Relaxed structures: Pnma Ca2SiO4(100) on R-3c AlF3(11-20)

1 cell of Ca2SiO4(100) on 1 of AlF3(11-20), with [001] along [1-10-1]; the film is strained by +4.1% and −3.0% in the plane and −0.4% along its normal. The learned potential PET-MAD placed the film on the substrate, for up to three pairs of terminations. DFT then relaxed up to 6 Å on each side of the interface, with the rest of the substrate held and the rest of the film rigid, and the same atoms of each slab alone.

The strained slab of Pnma Ca2SiO4(100) alone (16 Ca, 32 O and 8 Si atoms), relaxed in r2SCAN+rVV10:
56
Lattice="4.9969 0 0 0.3954 6.9142 0 0 0 34.56" pbc="T T F"
Ca 1.457 1.73 6.966
O 1.004 3.85 7.216
O 1.047 6.629 7.246
Si 1.577 5.221 7.922
O 3.169 5.274 8.159
O 2.883 1.809 8.546
Ca 4.348 3.578 8.977
Ca 4.528 6.893 9.011
O 0.871 5.188 9.438
O 0.559 1.795 9.886
Si 2.171 1.817 10.063
O 2.737 0.488 10.827
O 2.847 3.11 10.798
Ca 2.068 5.266 11.361
Ca 4.387 1.81 12.062
O 0.471 3.935 12.672
O 0.569 6.563 12.669
Si 4.872 5.272 13.416
O 3.249 5.255 13.473
O 3.289 1.765 14.058
Ca 1.713 0.068 14.497
Ca 1.912 3.526 14.498
O 0.532 5.287 14.936
O 0.573 1.795 15.521
Si 3.946 1.778 15.578
O 3.252 0.487 16.323
O 3.351 3.114 16.324
Ca 4.432 5.241 16.932
Ca 1.736 1.783 17.628
O 0.952 3.943 18.235
O 1.049 6.572 18.236
Si 1.645 5.236 18.981
O 3.269 5.253 19.039
O 2.833 1.829 19.623
Ca 4.212 0.068 20.064
Ca 4.41 3.524 20.059
O 0.989 5.22 20.501
O 0.553 1.798 21.086
Si 2.176 1.815 21.143
O 2.772 0.478 21.888
O 2.87 3.106 21.89
Ca 2.086 5.266 22.497
Ca 4.371 1.811 23.204
O 0.434 3.945 23.728
O 0.543 6.564 23.754
Si 4.862 5.273 24.488
O 3.251 5.252 24.654
O 3.168 1.731 25.118
Ca 1.83 3.439 25.544
Ca 1.65 0.118 25.575
O 0.573 5.268 26.008
O 0.468 1.814 26.392
Si 3.874 1.764 26.636
O 3.3 0.395 27.34
O 3.35 3.175 27.31
Ca 4.161 5.192 27.617
